Relaxed point defects in CuAl5S4Te4 (P1)

Each is one defect in a periodic cell, named by the atoms that it adds and removes. Nearby atoms may have rearranged, and its site needn't be the most stable one. Unless it was free, the lattice is the bulk crystal's, which may come from another functional.

Cu in place of one Te atom (Al20Cu5S16Te15, charge -2, atomic moments summing to 0.5 μB), loosely relaxed in r2SCAN+rVV10:
56
Lattice="0.0276 11.2314 0.0913 -11.2407 -0.0277 0.0247 5.5822 -5.5127 11.0758" pbc="T T T"
Al -2.478 2.727 0.034
Al -5.673 0.208 0.084
Al -2.512 8.323 0.079
Al -8.846 3.131 0.247
Al -5.975 5.246 0.557
S -10.045 1.386 1.25
S -1.275 4.081 1.343
S -9.97 7.038 1.356
S -1.306 9.696 1.356
Te -7.186 9.899 1.603
Te -4.04 1.433 1.713
Te -3.973 6.849 1.652
Cu -7.571 4.189 1.928
Al -0.104 2.591 2.593
Al -0.129 8.266 2.652
Al -5.536 3.451 2.908
Al -5.363 8.588 2.982
Te 1.307 -1.171 3.918
Te 1.469 4.378 3.875
Te -6.945 1.39 4.084
Te -7.015 6.894 4.132
S -4.109 -1.431 4.246
S -1.4 1.548 4.164
S -1.374 7.111 4.175
S -4.026 4.234 4.393
Al 2.764 -2.655 5.502
Al -0.409 0.068 5.515
Al -0.32 5.643 5.506
Al -5.281 -0.016 5.558
Al -8.406 2.883 5.592
Cu -2.725 8.372 5.643
Cu -2.718 2.783 5.678
Al -5.218 5.607 5.656
S -1.571 -1.295 6.865
S -4.1 1.323 6.903
S -1.477 4.332 6.952
S -4.08 6.971 6.989
Te 1.19 1.573 7.081
Te 1.186 7.203 7.098
Te -6.833 -1.489 7.167
Te -6.787 4.145 7.232
Al -2.981 -0.119 8.242
Al -2.874 5.549 8.29
Al 2.943 5.874 8.542
Al 2.894 0.208 8.561
Te -1.584 -3.867 9.619
S -4.349 -1.311 9.589
S 4.256 -4.162 9.746
Te -1.452 1.469 9.721
Te 1.31 4.244 9.75
S -4.199 4.329 9.709
Te 1.287 -1.43 9.771
S 4.257 1.471 9.783
Cu -5.595 -0.015 11.092
Al -3.181 2.875 11.073
Cu -5.618 5.576 11.145

Cu in place of one Al atom (Al19Cu5S16Te16, charge -2), loosely relaxed in r2SCAN+rVV10:
56
Lattice="0.0276 11.2314 0.0913 -11.2407 -0.0277 0.0247 5.5822 -5.5127 11.0758" pbc="T T T"
Cu -5.622 0.123 0.034
Al -2.496 2.69 0.105
Cu -11.188 5.519 0.086
Al -5.634 5.719 0.09
Al -8.767 8.479 0.107
Cu -11.179 11.134 0.118
S -9.981 1.438 1.342
S -1.285 4.102 1.351
S -9.958 7.035 1.388
S -1.268 9.692 1.4
Te -7.207 4.27 1.544
Te -3.973 1.239 1.633
Te -7.191 9.965 1.568
Te -3.937 6.89 1.7
Al -0.135 2.651 2.64
Al -0.1 8.257 2.686
Al -5.36 2.971 2.923
Al -5.484 8.641 2.953
Te 1.326 -1.193 3.965
Te 1.315 4.424 4.027
Te -7.046 1.339 4.126
S -4.161 -1.436 4.227
S -1.406 1.521 4.165
Te -7.039 6.924 4.187
S -1.396 7.139 4.204
S -4.106 4.216 4.291
Al -0.401 0.051 5.514
Al 2.767 -2.672 5.57
Al -5.295 -0.038 5.562
Cu -2.774 2.784 5.611
Al 2.8 2.973 5.621
Al -5.273 5.576 5.636
Al -0.398 5.688 5.591
Cu -2.784 8.388 5.65
S -1.567 -1.32 6.862
S -4.114 1.304 6.89
S -1.574 4.325 6.929
S -4.12 6.941 6.951
Te 1.203 1.545 7.078
Te -6.789 -1.498 7.201
Te 1.223 7.155 7.159
Te -6.757 4.114 7.259
Al -2.953 -0.132 8.211
Al -2.916 5.564 8.312
Al 2.972 0.247 8.532
Al 2.962 5.801 8.639
Te -1.483 -3.969 9.544
Te -1.522 1.657 9.572
Te 1.35 -1.434 9.68
S -4.264 -1.246 9.702
S -4.239 4.35 9.747
S 4.274 -4.131 9.766
S 4.313 1.46 9.817
Te 1.344 4.19 9.768
Al -3.215 -2.754 11.003
Al 3.113 2.869 11.115

Cu in place of one Al atom (Al19Cu5S16Te16, charge -1, atomic moments summing to 0.7 μB), relaxed in r2SCAN+rVV10:
56
Lattice="0.0276 11.2314 0.0913 -11.2407 -0.0277 0.0247 5.5822 -5.5127 11.0758" pbc="T T T"
Cu -5.649 0.146 0.038
Al -2.469 2.706 0.067
Cu -11.19 5.519 0.081
Al -5.638 5.715 0.1
Al -2.446 8.352 0.079
Cu -11.175 11.137 0.123
S -9.977 1.431 1.344
S -1.289 4.108 1.344
S -9.966 7.027 1.403
S -1.264 9.701 1.41
Te -7.204 4.259 1.549
Te -7.162 9.926 1.517
Te -3.925 1.213 1.604
Te -3.934 6.871 1.714
Al -0.13 2.662 2.631
Al -0.101 8.263 2.703
Al -5.369 2.944 2.915
Al -5.464 8.618 2.985
Te 1.339 -1.181 3.97
Te 1.315 4.428 4.026
Te -7.049 1.306 4.122
S -4.154 -1.42 4.232
S -1.423 1.539 4.153
Te -7.052 6.92 4.191
S -1.398 7.147 4.213
S -4.108 4.191 4.282
Al -0.411 0.08 5.513
Al 2.771 -2.667 5.581
Al -5.291 -0.034 5.581
Cu -2.764 2.793 5.624
Al 2.804 2.973 5.601
Al -5.275 5.564 5.624
Al -0.403 5.681 5.586
Cu -2.785 8.394 5.654
S -1.562 -1.306 6.855
S -4.111 1.317 6.902
S -1.562 4.316 6.94
S -4.122 6.934 6.938
Te 1.188 1.604 7.106
Te 1.22 7.143 7.148
Te -6.784 -1.497 7.207
Te -6.766 4.108 7.256
Al -2.953 -0.126 8.21
Al -2.927 5.555 8.299
Al 2.969 0.25 8.525
Al 2.973 5.816 8.617
Te -1.505 -3.958 9.538
Te -1.523 1.663 9.582
Te 1.348 -1.424 9.683
S -4.265 -1.238 9.7
S -4.254 4.352 9.741
S 4.296 -4.138 9.75
S 4.309 1.463 9.813
Te 1.34 4.191 9.811
Al -3.231 -2.74 11.013
Al -3.237 2.938 11.16

Al in place of one S atom (Al21Cu4S15Te16, charge +1), loosely relaxed in r2SCAN+rVV10:
56
Lattice="0.0276 11.2314 0.0913 -11.2407 -0.0277 0.0247 5.5822 -5.5127 11.0758" pbc="T T T"
Al -5.622 0.052 0.031
Cu 0.024 5.522 0.07
Cu 0.018 11.142 0.101
S -10.013 1.405 1.347
S -1.339 4.083 1.383
S -9.96 6.97 1.41
S -1.317 9.643 1.4
Te -3.831 1.102 1.585
Te -7.124 4.182 1.608
Te -7.258 9.958 1.6
Te -4.084 6.931 1.66
Al -0.186 8.153 2.645
Al -0.122 2.646 2.652
Al -4.971 3.095 2.894
Al -5.545 8.661 3.075
Al -3.559 5.199 3.841
Te 1.187 -1.272 3.94
Te 1.331 4.407 4.021
Te -6.791 1.465 4.082
S -1.455 1.469 4.108
S -1.59 6.895 4.188
Te -7.137 6.959 4.215
S -4.12 -1.473 4.257
Al -0.432 0.044 5.524
Al 2.688 -2.624 5.57
Al -5.268 -0.051 5.577
Al -8.314 2.958 5.583
Al -0.364 5.601 5.626
Cu -2.588 2.542 5.722
Al -5.114 6.011 5.704
Cu -2.852 8.314 5.755
S -1.819 4.354 6.808
S -1.565 -1.338 6.878
S -4.125 1.301 6.936
Te 1.25 1.571 6.98
Te -6.624 4.199 7.147
Te -6.829 -1.477 7.17
Te 1.174 7.142 7.16
S -4.18 7.206 7.328
Al -2.956 -0.151 8.232
Al -3.029 5.559 8.354
Al 2.953 0.258 8.487
Al 3.049 5.82 8.516
Te -1.492 -3.972 9.548
Te -1.507 1.662 9.554
S 4.324 -4.148 9.715
Te 1.359 -1.436 9.661
S -4.255 -1.263 9.741
Te 1.364 4.148 9.653
S 4.314 1.444 9.786
S -4.283 4.321 9.786
Al 3.132 -2.832 11.087
Al -3.235 -2.732 11.096
Al -0.142 0.115 11.124
Al 3.152 2.817 11.091
Al -3.242 2.88 11.141

Al in place of one S atom (Al21Cu4S15Te16, charge +3), loosely relaxed in r2SCAN+rVV10:
56
Lattice="0.0276 11.2314 0.0913 -11.2407 -0.0277 0.0247 5.5822 -5.5127 11.0758" pbc="T T T"
Al -2.491 2.674 0.033
Al -8.779 8.384 0.089
Al -5.653 0.067 0.155
S -10.075 1.42 1.342
S -1.352 9.636 1.305
S -1.321 4.116 1.436
S -9.922 6.96 1.426
Te -4.071 6.983 1.494
Te -7.139 4.243 1.591
Te -3.839 1.179 1.674
Te -7.26 9.925 1.727
Al -0.231 8.138 2.551
Al -0.075 2.61 2.767
Al -4.996 3.235 2.92
Al -2.925 5.029 2.938
Al -5.469 8.628 3.103
Te 1.093 -1.274 3.861
S -1.617 6.768 4.037
Te 1.378 4.405 4.053
S -4.024 -1.426 4.175
S -1.469 1.485 4.174
Te -6.721 1.585 4.151
Te -6.991 6.836 4.257
Al -5.198 -0.057 5.528
Al 2.62 8.534 5.478
Cu -2.866 -2.747 5.628
Al -0.437 0.034 5.554
Al -0.403 5.546 5.609
Al -8.309 2.994 5.666
Cu -2.529 2.431 5.914
Al -5.931 6.649 6.628
S -1.538 -1.35 6.927
S -1.69 4.265 6.904
Te -6.843 -1.606 6.984
S -4.166 1.259 6.988
Te 1.321 1.493 7.005
Te 1.081 7.186 7.082
S -3.91 7.132 7.201
Te -6.73 4.262 7.387
Al -2.992 -0.2 8.257
Al -2.934 5.46 8.388
Al 3.013 0.148 8.471
Al 2.808 5.863 8.622
Te -1.535 1.638 9.511
Te -1.485 -3.999 9.615
S 4.257 -4.165 9.713
Te 1.378 -1.476 9.654
S -4.319 -1.346 9.715
S 4.343 1.43 9.7
Te 1.196 4.147 9.675
S -4.251 4.315 9.822
Al 3.148 2.859 10.934
Cu -5.499 0.116 11.042
Al -0.165 0.101 11.044
Al -3.245 -2.742 11.112
Cu 5.597 5.631 11.16

Al in place of one S atom (Al21Cu4S15Te16, charge -1), relaxed in r2SCAN+rVV10:
56
Lattice="0.0276 11.2314 0.0913 -11.2407 -0.0277 0.0247 5.5822 -5.5127 11.0758" pbc="T T T"
Cu -11.165 5.512 0.072
Al -5.653 5.657 0.146
Al -2.402 8.339 0.145
Cu -11.177 11.122 0.127
S -9.942 1.393 1.317
S -1.278 4.017 1.255
S -9.972 7.048 1.412
S -1.256 9.727 1.432
Te -3.928 1.116 1.539
Te -7.252 4.251 1.596
Te -7.18 9.909 1.595
Te -3.96 6.831 1.832
Al -0.094 2.616 2.602
Al -0.066 8.322 2.745
Al -5.257 2.995 2.839
Al -5.484 8.615 3.135
Al -3.625 4.653 3.858
Te 1.398 -1.141 4.006
Te 1.131 4.459 4.015
Te -6.976 1.43 4.125
S -1.438 1.425 4.083
S -4.157 -1.373 4.292
Te -7.117 6.988 4.273
S -1.309 7.399 4.366
Al -1.372 5.174 4.874
Al -0.375 0.051 5.512
Al -5.307 0.033 5.619
Al 2.778 3.087 5.563
Al -5.121 5.778 5.621
Cu -2.869 -2.76 5.707
Al 2.703 -2.649 5.709
Cu -2.395 2.606 5.774
S -1.51 -1.282 6.92
S -4.058 1.359 6.914
Te 1.211 1.602 7.033
S -1.577 4.341 7.009
Te 1.226 7.015 7.101
Te -6.785 -1.426 7.242
Te -6.691 4.136 7.174
S -4.168 7.11 7.173
Al -2.911 -0.092 8.225
Al -3.003 5.536 8.282
Al 2.946 0.291 8.518
Al 3.048 5.878 8.486
Te -1.491 -3.977 9.508
Te -1.466 1.671 9.616
S 4.356 -4.168 9.723
Te 1.331 -1.424 9.656
S -4.224 -1.24 9.687
Te 1.451 4.114 9.688
S -4.257 4.34 9.767
S 4.295 1.458 9.852
Al 3.115 -2.864 11.036
Al -3.219 -2.718 11.046
Al -3.228 2.908 11.141
Al -0.015 5.723 11.117

Al in place of one S atom (Al21Cu4S15Te16, charge -3), loosely relaxed in r2SCAN+rVV10:
56
Lattice="0.0276 11.2314 0.0913 -11.2407 -0.0277 0.0247 5.5822 -5.5127 11.0758" pbc="T T T"
Al -2.5 2.606 0.061
Al -5.708 5.612 0.257
S -9.899 1.402 1.3
S -1.222 3.995 1.261
S -9.964 7.041 1.398
S -1.221 9.731 1.373
Te -3.919 1.076 1.648
Te -7.181 9.95 1.582
Te -7.189 4.132 1.695
Te -3.966 7.069 1.65
Al -0.044 2.576 2.633
Al -0.071 8.314 2.709
Al -5.492 8.655 3.148
Al -3.405 4.801 3.428
Al -4.816 2.877 3.577
Te 1.402 -1.155 3.98
S -1.36 1.396 4.049
Te 1.114 4.447 4.082
Te -7.002 1.411 4.159
S -4.181 -1.354 4.347
Te -7.014 6.923 4.261
S -1.277 7.402 4.354
Al -1.455 5.152 4.928
Al -4.823 5.404 5.446
Al -0.377 0.038 5.485
Cu -3.296 3.132 5.548
Al 2.768 -2.698 5.601
Al 2.745 3.051 5.605
Cu -2.859 -2.805 5.692
Al -5.361 0.014 5.695
S -1.533 -1.28 6.904
S -4.137 1.322 7.005
S -1.632 4.239 7.015
S -4.16 6.957 7.037
Te 1.194 1.539 7.074
Te -6.753 4.194 7.144
Te 1.21 7.116 7.054
Te -6.806 -1.511 7.263
Al -2.933 -0.106 8.237
Al -2.974 5.516 8.268
Al 3.025 5.963 8.422
Al 2.947 0.234 8.537
Te -1.522 -3.961 9.514
Te -1.461 1.626 9.647
Te 1.409 4.225 9.603
S -4.245 -1.273 9.676
S 4.318 -4.161 9.75
Te 1.337 -1.419 9.761
S 4.292 1.465 9.816
S -4.244 4.337 9.765
Al -0.022 -5.419 11.065
Al -3.167 -2.626 11.114
Cu -5.575 0.007 11.131
Al -3.21 2.91 11.14
Al 3.165 2.941 11.081
Cu -5.558 5.638 11.189

Al in place of one S atom (Al21Cu4S15Te16, charge +2, atomic moments summing to 0.4 μB), loosely relaxed in r2SCAN+rVV10:
56
Lattice="0.0276 11.2314 0.0913 -11.2407 -0.0277 0.0247 5.5822 -5.5127 11.0758" pbc="T T T"
Al -8.871 2.765 0.043
Al -2.497 2.705 0.067
Cu -0.036 5.535 0.134
Cu 0.001 11.156 0.115
S -10.11 1.453 1.387
S -9.962 6.98 1.415
S -1.328 9.666 1.398
Te -3.869 1.129 1.626
Te -7.187 4.229 1.591
S -1.464 4.154 1.574
Te -4.097 7.016 1.566
Te -7.268 9.987 1.603
Al -0.178 8.179 2.632
Al -0.144 2.657 2.786
Al -5.12 3.11 2.844
Al -5.529 8.716 3.077
Al -3.232 5.141 3.318
Te 1.199 -1.277 3.946
Te -6.795 1.484 4.124
Te 1.347 4.422 4.057
S -1.579 6.876 4.141
S -4.084 -1.439 4.244
S -1.49 1.462 4.187
Te -7.055 6.928 4.154
Al 2.742 -2.655 5.543
Al -5.238 -0.049 5.593
Al -0.442 0.005 5.564
Al -8.348 2.942 5.635
Al -5.08 5.777 5.556
Al -0.363 5.61 5.655
Cu -2.831 8.319 5.702
Cu -2.517 2.473 5.906
S -1.605 -1.37 6.905
S -1.692 4.313 6.912
S -4.147 1.294 6.999
Te 1.246 1.531 7.026
S -4.147 7.049 7.119
Te 1.175 7.194 7.146
Te -6.781 -1.519 7.157
Te -6.637 4.192 7.164
Al -2.997 -0.18 8.276
Al -3.006 5.522 8.342
Al 2.992 0.223 8.476
Al 3.067 5.907 8.513
Te -1.527 1.662 9.536
Te -1.54 -3.951 9.553
Te 1.384 4.198 9.609
Te 1.367 -1.434 9.684
S 4.328 -4.083 9.766
S -4.324 -1.279 9.789
S 4.334 1.434 9.777
S -4.29 4.348 9.803
Al 3.189 2.871 11.023
Al -0.053 -5.442 11.085
Al -0.167 0.124 11.095
Al -3.248 2.888 11.139

Al in place of one S atom (Al21Cu4S15Te16, charge -2, atomic moments summing to 0.3 μB), loosely relaxed in r2SCAN+rVV10:
56
Lattice="0.0276 11.2314 0.0913 -11.2407 -0.0277 0.0247 5.5822 -5.5127 11.0758" pbc="T T T"
Cu -11.189 5.521 0.073
Al -2.46 8.385 0.108
Cu -11.163 11.126 0.116
Al -5.625 5.677 0.2
S -9.93 1.399 1.309
S -1.262 4.007 1.278
S -9.974 7.047 1.407
S -1.251 9.732 1.406
Te -3.934 1.102 1.546
Te -7.245 4.242 1.606
Te -7.172 9.905 1.58
Te -3.903 6.895 1.793
Al -0.079 2.6 2.624
Al -0.091 8.309 2.727
Al -5.26 2.958 2.897
Al -5.443 8.62 3.104
Te 1.39 -1.156 3.976
Al -3.65 4.443 4.007
Te 1.13 4.46 4.037
Te -7.024 1.39 4.14
S -1.404 1.41 4.09
S -4.153 -1.361 4.301
Te -7.076 6.994 4.263
S -1.306 7.37 4.358
Al -1.41 5.134 4.898
Al -0.361 0.042 5.506
Al -5.301 0.054 5.624
Cu -2.583 2.73 5.641
Al 2.769 3.079 5.575
Al -5.091 5.721 5.613
Cu -2.859 -2.774 5.688
Al 2.733 -2.636 5.673
S -1.513 -1.281 6.913
S -4.05 1.368 6.917
Te 1.215 1.579 7.05
S -1.514 4.331 7.056
Te 1.223 7.08 7.082
Te -6.773 -1.428 7.242
Te -6.724 4.154 7.187
S -4.153 7.088 7.157
Al -2.914 -0.085 8.219
Al -2.964 5.528 8.266
Al 2.953 0.277 8.535
Al 3.03 5.919 8.462
Te -1.493 -3.947 9.512
Te -1.454 1.654 9.638
Te 1.424 4.157 9.623
S 4.343 -4.161 9.73
Te 1.333 -1.425 9.694
S -4.231 -1.228 9.689
S 4.281 1.48 9.847
S -4.236 4.347 9.759
Al 3.114 -2.866 11.069
Al -3.217 -2.688 11.056
Al -3.225 2.906 11.135
Al -0.017 5.737 11.1

Al in place of one S atom (Al21Cu4S15Te16, charge -4, atomic moments summing to 0.3 μB), loosely relaxed in r2SCAN+rVV10:
56
Lattice="0.0276 11.2314 0.0913 -11.2407 -0.0277 0.0247 5.5822 -5.5127 11.0758" pbc="T T T"
Al -2.515 2.621 0.074
Cu -11.145 11.151 0.115
Al -5.708 5.604 0.266
S -9.928 1.427 1.303
S -1.24 4.013 1.276
S -9.957 7.036 1.394
S -1.233 9.721 1.373
Te -3.992 7.099 1.644
Te -7.206 9.945 1.577
Te -3.938 1.102 1.66
Te -7.189 4.114 1.689
Al -0.05 2.616 2.663
Al -0.087 8.292 2.704
Al -5.511 8.695 3.181
Al -3.447 4.801 3.383
Al -4.906 2.917 3.625
Te 1.383 -1.169 3.956
S -1.361 1.404 4.055
Te 1.103 4.457 4.119
Te -6.985 1.278 4.173
Te -6.996 6.923 4.264
S -1.3 7.365 4.335
S -4.119 -1.39 4.359
Al -1.477 5.101 4.875
Al -4.844 5.38 5.43
Al -0.344 0.066 5.485
Al 2.793 -2.674 5.587
Al -8.365 3.076 5.569
Cu -3.324 3.135 5.554
Cu -2.811 -2.81 5.708
Al -5.331 -0.04 5.687
S -1.501 -1.261 6.906
S -4.138 1.311 6.992
Te 1.256 1.587 7.029
S -1.655 4.229 6.996
S -4.145 6.952 7.021
Te 1.228 7.144 7.055
Te -6.794 -1.521 7.292
Te -6.705 4.191 7.251
Al -2.926 -0.108 8.231
Al -2.974 5.511 8.26
Al 3.032 5.975 8.426
Al 2.938 0.241 8.523
Te -1.518 -3.971 9.512
Te -1.463 1.602 9.648
Te 1.391 4.238 9.578
S -4.249 -1.27 9.67
S 4.307 -4.153 9.773
Te 1.325 -1.415 9.755
S 4.27 1.454 9.834
S -4.244 4.338 9.765
Al -0.018 -5.425 11.074
Al -3.173 -2.626 11.105
Cu -5.578 0.004 11.134
Al -3.204 2.908 11.129
Al 3.139 2.955 11.066

Al in place of one Te atom (Al21Cu4S16Te15, charge +1), loosely relaxed in r2SCAN+rVV10:
56
Lattice="0.0276 11.2314 0.0913 -11.2407 -0.0277 0.0247 5.5822 -5.5127 11.0758" pbc="T T T"
Al -5.615 0.174 0.066
Al -9.055 2.98 0.116
Al -5.582 5.151 0.719
S -9.962 7.016 1.34
S -1.209 9.632 1.322
S -10.029 1.365 1.355
S -1.273 4.048 1.352
Te -7.162 9.925 1.625
Te -3.896 1.294 1.678
Al -8.615 5.1 1.721
Te -3.846 6.888 1.724
Al -0.191 2.546 2.651
Al -5.298 3.356 2.728
Al -0.153 8.274 2.768
Al -5.347 8.592 2.98
Te 1.315 -1.18 3.932
Te -6.933 1.555 3.945
Te 1.292 4.344 4.045
Te -7.005 6.821 4.08
S -4.117 -1.407 4.239
S -1.448 1.504 4.217
S -1.41 7.114 4.228
S -3.972 4.243 4.319
Al -8.472 -2.723 5.495
Al -0.413 0.032 5.543
Al -5.252 0.083 5.497
Al -8.375 2.878 5.642
Al -5.188 5.538 5.649
Cu -2.744 2.811 5.692
Al -0.387 5.749 5.651
Cu -2.78 8.395 5.672
S -1.553 -1.352 6.89
S -4.076 1.337 6.938
Te -6.781 -1.468 7.049
S -1.508 4.358 7.002
S -4.124 6.968 6.983
Te 1.209 1.532 7.081
Te 1.24 7.212 7.147
Te -6.728 4.096 7.25
Al -2.984 -0.189 8.209
Al -2.899 5.592 8.309
Al 2.96 0.185 8.519
Al 3.004 5.826 8.545
S -4.439 -1.356 9.527
S 4.362 -4.208 9.708
Te -1.581 -3.798 9.699
Te 1.324 4.197 9.713
S -4.133 4.282 9.722
Te 1.379 -1.479 9.762
S 4.317 1.434 9.768
Te -1.428 1.173 9.971
Al 3.193 -2.857 11.064
Cu -5.598 -0.081 11.101
Al 3.12 2.796 11.102
Al -3.041 2.903 11.082
Cu -5.53 5.541 11.142

Al in place of one Te atom (Al21Cu4S16Te15, charge +3), loosely relaxed in r2SCAN+rVV10:
56
Lattice="0.0276 11.2314 0.0913 -11.2407 -0.0277 0.0247 5.5822 -5.5127 11.0758" pbc="T T T"
Al -5.732 0.159 0.015
Al -2.48 2.778 0.073
Al -5.976 5.627 0.448
S -9.856 7.005 1.322
S -1.141 9.612 1.311
S -9.943 1.367 1.364
S -1.301 4.125 1.392
Te -3.809 1.066 1.588
Te -7.238 9.935 1.595
Te -3.991 6.881 1.702
Al -8.117 5.64 2.141
Al -0.161 2.586 2.554
Al -0.06 8.268 2.74
Al -5.365 8.68 2.958
Al -4.609 2.475 3.622
Te 1.33 -1.123 3.932
Te 1.459 4.309 3.903
Te -6.912 1.374 4.017
S -1.414 1.559 4.143
S -3.921 4.458 4.19
S -1.362 7.097 4.156
S -4.149 -1.419 4.305
Te -6.984 7.016 4.257
Al -0.422 0.067 5.512
Cu -2.872 2.826 5.507
Al -0.299 5.726 5.544
Al 2.674 -2.569 5.613
Al -8.31 2.869 5.644
Cu -2.72 8.367 5.629
Al -5.357 -0.092 5.652
Al -5.211 5.539 5.683
S -1.546 -1.337 6.847
S -1.454 4.258 6.813
S -4.133 1.333 6.873
Te 1.217 1.574 7.038
S -4.061 6.945 6.956
Te 1.213 7.184 7.197
Te -6.848 -1.531 7.281
Te -6.687 4.077 7.279
Al -2.945 -0.139 8.153
Al -2.818 5.466 8.157
Al 3.101 5.896 8.544
Al 2.83 0.199 8.612
Te -1.678 -3.889 9.523
Te -1.412 1.557 9.544
S -4.183 4.32 9.628
Te 1.397 4.284 9.701
S 4.419 -4.066 9.794
S -4.234 -1.171 9.764
S 4.242 1.447 9.798
Te 1.172 -1.44 9.881
Al -4.176 -3.316 10.375
Al -3.084 2.936 10.974
Cu 5.534 0.022 11.098
Al 3.089 2.815 11.147
Cu -5.448 5.555 11.13

Al in place of one Te atom (Al21Cu4S16Te15, charge -1), loosely relaxed in r2SCAN+rVV10:
56
Lattice="0.0276 11.2314 0.0913 -11.2407 -0.0277 0.0247 5.5822 -5.5127 11.0758" pbc="T T T"
Al -5.664 0.167 0.091
Al -2.528 2.749 0.081
Al -8.933 2.983 0.198
Al -5.84 5.749 0.267
S -10.074 1.352 1.315
S -9.932 7.016 1.34
S -1.28 4.084 1.369
S -1.267 9.683 1.367
Te -7.186 9.867 1.597
Te -4.033 1.359 1.736
Al -7.349 4.312 1.698
Te -3.893 6.881 1.674
Al -0.149 2.582 2.636
Al -0.091 8.243 2.651
Al -5.354 8.59 2.991
Al -5.547 3.192 3.078
Te 1.315 -1.202 3.936
Te 1.421 4.347 3.949
Te -6.979 6.85 4.123
Te -7.005 1.251 4.184
S -1.418 1.512 4.197
S -1.367 7.103 4.163
S -4.1 -1.44 4.258
S -4.03 4.184 4.398
Al 2.774 -2.697 5.502
Al -0.4 0.035 5.531
Al -0.331 5.673 5.532
Al -5.277 -0.092 5.623
Al -8.4 2.868 5.642
Cu -2.715 8.364 5.642
Cu -2.728 2.753 5.704
Al -5.204 5.57 5.669
S -1.559 -1.327 6.886
S -4.124 1.297 6.92
S -1.482 4.342 6.941
S -4.07 6.964 6.974
Te 1.219 1.523 7.09
Te 1.189 7.201 7.12
Te -6.809 -1.586 7.202
Te -6.774 4.136 7.263
Al -2.961 -0.126 8.233
Al -2.88 5.552 8.288
Al 2.942 0.17 8.548
Al 2.954 5.876 8.558
Te -1.495 1.699 9.497
Te -1.569 -3.871 9.64
S -4.324 -1.294 9.617
Te 1.336 4.226 9.75
S -4.232 4.384 9.719
S 4.218 -4.136 9.791
Te 1.269 -1.391 9.775
S 4.292 1.453 9.771
Al -3.213 2.902 11.045
Cu -5.606 -0.018 11.116
Al 3.131 2.823 11.131
Cu 5.591 5.621 11.128

Al in place of one Te atom (Al21Cu4S16Te15, charge -3), relaxed in r2SCAN+rVV10:
56
Lattice="0.0276 11.2314 0.0913 -11.2407 -0.0277 0.0247 5.5822 -5.5127 11.0758" pbc="T T T"
Al -5.703 0.099 0.013
Al -2.536 2.687 0.033
Cu 0.001 5.536 0.06
Al -2.542 8.416 0.121
Al -8.837 3.036 0.31
Al -5.693 5.736 0.353
S -10.087 1.41 1.32
S -1.362 4.044 1.365
S -9.98 7.046 1.356
S -1.25 9.736 1.365
Te -3.953 1.145 1.647
Te -7.301 9.925 1.557
Al -7.136 4.286 1.746
Te -4.054 7.182 1.789
Al -0.231 2.553 2.653
Al -0.109 8.295 2.674
Al -5.376 3.032 2.955
Al -5.913 8.647 3.486
Te -7.084 6.237 3.754
Te 1.253 -1.141 3.934
Te 1.253 4.287 4.007
Te -6.943 1.231 4.217
S -1.486 1.454 4.213
S -1.374 7.123 4.176
S -4.201 -1.461 4.338
S -3.921 4.048 4.343
Al -7.96 -2.46 5.16
Al -0.435 -0.004 5.546
Al -5.244 5.409 5.474
Al -8.428 2.843 5.601
Al -0.271 5.784 5.593
Cu -2.746 8.365 5.645
Al -5.246 -0.062 5.757
Cu -2.641 2.76 5.772
S -4.178 6.868 6.826
S -1.599 -1.343 6.923
Te 1.49 7.353 6.861
S -4.053 1.348 7.013
S -1.447 4.429 6.978
Te 1.195 1.506 7.082
Te -6.772 4.062 7.225
Te -6.76 -1.468 7.368
Al -2.952 5.579 8.241
Al -2.926 -0.106 8.318
Al 2.994 5.925 8.434
Al 2.939 0.227 8.599
Te -1.608 -3.862 9.607
Te -1.451 1.679 9.595
Te 1.353 4.273 9.624
S 4.257 -4.155 9.742
S -4.27 -1.253 9.742
S -4.259 4.366 9.675
Te 1.283 -1.385 9.767
S 4.223 1.513 9.873
Al -3.235 2.918 11.059
Cu -5.612 5.611 11.14

Al in place of one Te atom (Al21Cu4S16Te15, charge +2, atomic moments summing to 0.4 μB), loosely relaxed in r2SCAN+rVV10:
56
Lattice="0.0276 11.2314 0.0913 -11.2407 -0.0277 0.0247 5.5822 -5.5127 11.0758" pbc="T T T"
Al -2.513 2.757 0.072
Al -5.978 5.645 0.448
S -9.938 1.38 1.342
S -9.859 6.997 1.314
S -1.144 9.603 1.305
S -1.306 4.104 1.376
Te -7.201 9.935 1.549
Te -3.848 1.101 1.587
Te -3.991 6.882 1.719
Al -8.107 5.638 2.135
Al -0.141 2.585 2.547
Al -0.058 8.263 2.735
Al -5.37 8.69 2.972
Al -4.539 2.37 3.756
Te 1.336 -1.146 3.926
Te 1.458 4.356 3.899
Te -6.971 1.403 3.981
S -1.389 1.575 4.155
S -3.938 4.44 4.223
S -1.367 7.103 4.157
S -4.151 -1.405 4.315
Te -7 7.006 4.253
Al -0.413 0.068 5.501
Al -0.308 5.731 5.549
Al 2.689 -2.572 5.61
Al -5.364 -0.025 5.615
Cu -2.831 2.82 5.572
Al -8.325 2.88 5.619
Cu -2.725 8.372 5.635
Al -5.191 5.556 5.68
S -1.546 -1.327 6.845
S -4.137 1.336 6.917
S -1.451 4.29 6.852
Te 1.22 1.564 7.024
S -4.071 6.969 6.979
Te 1.214 7.186 7.18
Te -6.838 -1.495 7.262
Te -6.704 4.103 7.251
Al -2.963 -0.156 8.169
Al -2.81 5.516 8.195
Al 2.832 0.206 8.613
Al 3.056 5.867 8.555
Te -1.429 1.562 9.546
Te -1.629 -3.879 9.563
S -4.188 4.326 9.622
Te 1.394 4.187 9.673
S 4.356 -4.083 9.779
S -4.228 -1.191 9.773
S 4.261 1.435 9.799
Te 1.165 -1.41 9.894
Al -4.19 -3.384 10.287
Al -0.076 -5.364 11.037
Al -3.091 2.945 10.971
Cu 5.543 0.005 11.097
Al 3.098 2.793 11.145
Cu -5.463 5.566 11.121
